Relaxed structures: P63/mmc WS2(0001) on C2/c Ta2O5(100)

6 cells of WS2(0001) on 2 of Ta2O5(100), with [1-100] along [001]; the film is strained by +1.8% and +0.4% in the plane and −0.1% along its normal. The learned potential PET-MAD placed the film on the substrate, for up to three pairs of terminations. DFT then relaxed up to 6 Å on each side of the interface, with the rest of the substrate held and the rest of the film rigid, and the same atoms of each slab alone.

The interface (60 O, 48 S, 24 Ta and 24 W atoms), relaxed in r2SCAN+rVV10:
156
Lattice="0 5.5109 0 -9.6756 0 0 0 0 56" pbc="T T F"
O -4.986 2.388 7.135
O -0.148 2.388 7.135
O -9.538 5.141 7.137
O -4.7 5.141 7.137
Ta -5.921 0.892 7.943
Ta -1.083 0.892 7.943
O -7.406 2.119 7.95
O -2.568 2.119 7.95
Ta -8.602 3.646 7.944
Ta -3.764 3.646 7.944
O -7.12 4.876 7.949
O -2.282 4.876 7.949
O -5.333 0.986 9.737
O -0.495 0.986 9.737
O -9.184 3.737 9.74
O -4.346 3.737 9.74
O -7.536 0.108 11.078
O -2.699 0.108 11.078
O -6.977 2.864 11.077
O -2.139 2.864 11.077
Ta -6.031 1.339 11.471
Ta -1.194 1.339 11.471
Ta -8.48 4.095 11.472
Ta -3.643 4.095 11.472
O -9.328 2.291 12.286
O -4.49 2.291 12.286
O -5.186 5.046 12.286
O -0.348 5.046 12.286
O -6.909 1.221 13.39
O -2.071 1.221 13.39
O -7.604 3.976 13.39
O -2.767 3.976 13.39
Ta -8.444 2.188 14.207
Ta -3.607 2.188 14.207
Ta -6.069 4.943 14.207
Ta -1.231 4.943 14.207
O -9.402 0.659 14.593
O -4.565 0.659 14.593
O -5.111 3.414 14.593
O -0.273 3.414 14.593
O -7.717 2.548 15.938
O -2.879 2.548 15.938
O -6.797 5.304 15.938
O -1.959 5.304 15.938
O -5.111 1.682 17.283
O -0.273 1.682 17.283
O -9.402 4.437 17.283
O -4.565 4.437 17.283
Ta -6.069 0.153 17.669
Ta -1.231 0.153 17.669
Ta -8.444 2.908 17.669
Ta -3.607 2.908 17.669
O -7.604 1.12 18.486
O -2.767 1.12 18.486
O -6.909 3.876 18.486
O -2.071 3.876 18.486
O -5.187 0.053 19.592
O -0.351 0.056 19.594
O -9.326 2.81 19.593
O -4.487 2.81 19.593
Ta -8.484 1.017 20.412
Ta -3.643 1.014 20.401
Ta -6.031 3.771 20.408
Ta -1.193 3.77 20.405
O -6.975 2.239 20.793
O -2.136 2.239 20.795
O -7.539 4.996 20.793
O -2.701 4.993 20.796
O -9.172 1.372 22.15
O -4.351 1.363 22.13
O -5.342 4.119 22.144
O -0.484 4.126 22.136
O -7.087 0.261 23.89
O -2.249 0.259 23.89
Ta -8.586 1.477 23.945
Ta -3.753 1.473 23.916
O -7.426 3.02 23.927
O -2.584 3.01 23.857
Ta -5.921 4.231 23.941
Ta -1.088 4.231 23.922
O -5.015 2.678 24.697
O -0.181 2.708 24.722
O -4.642 5.434 24.701
O -9.51 5.464 24.719
S -7.432 1.401 27.313
S -4.159 1.398 27.334
S -0.967 1.395 27.348
S -5.821 4.153 27.322
S -2.554 4.157 27.32
S -9.024 4.15 27.352
W -9.028 0.48 28.891
W -5.8 0.487 28.859
W -2.568 0.48 28.894
W -7.417 3.237 28.885
W -4.184 3.242 28.863
W -0.958 3.235 28.895
S -7.403 1.393 30.425
S -4.194 1.405 30.421
S -0.961 1.394 30.449
S -2.582 4.146 30.432
S -9.02 4.151 30.447
S -5.794 4.161 30.415
S -9.027 2.298 33.595
S -5.802 2.298 33.595
S -2.577 2.298 33.595
S -7.415 5.054 33.595
S -4.19 5.054 33.595
S -0.965 5.054 33.595
W -9.027 0.458 35.147
W -5.802 0.458 35.147
W -2.577 0.458 35.147
W -7.415 3.213 35.147
W -4.189 3.213 35.147
W -0.964 3.213 35.147
S -9.027 2.298 36.699
S -5.802 2.298 36.699
S -2.577 2.298 36.699
S -7.415 5.054 36.699
S -4.189 5.054 36.699
S -0.964 5.054 36.699
S -9.034 0.453 39.802
S -5.809 0.453 39.802
S -2.584 0.453 39.802
S -7.421 3.208 39.802
S -4.196 3.208 39.802
S -0.971 3.208 39.802
W -9.033 2.294 41.354
W -5.808 2.294 41.354
W -2.583 2.294 41.354
W -7.421 5.049 41.354
W -4.196 5.049 41.354
W -0.97 5.049 41.354
S -9.034 0.453 42.907
S -5.809 0.453 42.907
S -2.583 0.453 42.907
S -7.421 3.209 42.907
S -4.196 3.209 42.907
S -0.971 3.209 42.907
S -9.034 2.288 45.959
S -5.809 2.288 45.959
S -2.583 2.288 45.959
S -7.421 5.043 45.959
S -4.196 5.043 45.959
S -0.971 5.043 45.959
W -9.034 0.446 47.511
W -5.809 0.446 47.511
W -2.584 0.446 47.511
W -7.422 3.201 47.511
W -4.197 3.201 47.511
W -0.971 3.201 47.511
S -9.033 2.286 49.062
S -5.808 2.286 49.062
S -2.583 2.286 49.062
S -7.42 5.042 49.062
S -4.195 5.042 49.062
S -0.97 5.042 49.062

The strained slab of P63/mmc WS2(0001) alone (48 S and 24 W atoms), relaxed in r2SCAN+rVV10:
72
Lattice="0 5.5109 0 -9.6756 0 0 0 0 35.84" pbc="T T F"
S -7.407 1.407 7.083
S -4.182 1.407 7.083
S -0.957 1.407 7.083
S -9.02 4.16 7.084
S -5.795 4.16 7.083
S -2.57 4.16 7.084
W -9.02 0.492 8.633
W -5.795 0.492 8.633
W -2.57 0.492 8.633
W -7.407 3.247 8.635
W -4.182 3.247 8.635
W -0.957 3.247 8.635
S -7.407 1.405 10.182
S -4.182 1.405 10.182
S -0.957 1.405 10.182
S -9.02 4.163 10.182
S -5.795 4.163 10.182
S -2.57 4.163 10.182
S -9.017 2.323 13.237
S -5.792 2.323 13.237
S -2.567 2.323 13.237
S -7.405 5.079 13.237
S -4.179 5.079 13.237
S -0.954 5.079 13.237
W -9.017 0.483 14.79
W -5.792 0.483 14.79
W -2.567 0.483 14.79
W -7.404 3.238 14.79
W -4.179 3.238 14.79
W -0.954 3.238 14.79
S -9.017 2.323 16.341
S -5.792 2.323 16.341
S -2.567 2.323 16.341
S -7.404 5.079 16.341
S -4.179 5.079 16.341
S -0.954 5.079 16.341
S -9.024 0.478 19.444
S -5.799 0.478 19.444
S -2.573 0.478 19.444
S -7.411 3.233 19.444
S -4.186 3.233 19.444
S -0.961 3.233 19.444
W -9.023 2.319 20.997
W -5.798 2.319 20.997
W -2.573 2.319 20.997
W -7.411 5.074 20.997
W -4.185 5.074 20.997
W -0.96 5.074 20.997
S -9.024 0.478 22.549
S -5.798 0.478 22.549
S -2.573 0.478 22.549
S -7.411 3.234 22.549
S -4.186 3.234 22.549
S -0.961 3.234 22.549
S -9.024 2.313 25.601
S -5.798 2.313 25.601
S -2.573 2.313 25.601
S -7.411 5.068 25.601
S -4.186 5.068 25.601
S -0.961 5.068 25.601
W -9.024 0.471 27.153
W -5.799 0.471 27.153
W -2.574 0.471 27.153
W -7.412 3.226 27.153
W -4.186 3.226 27.153
W -0.961 3.226 27.153
S -9.023 2.311 28.705
S -5.798 2.311 28.705
S -2.572 2.311 28.705
S -7.41 5.066 28.705
S -4.185 5.066 28.705
S -0.96 5.066 28.705
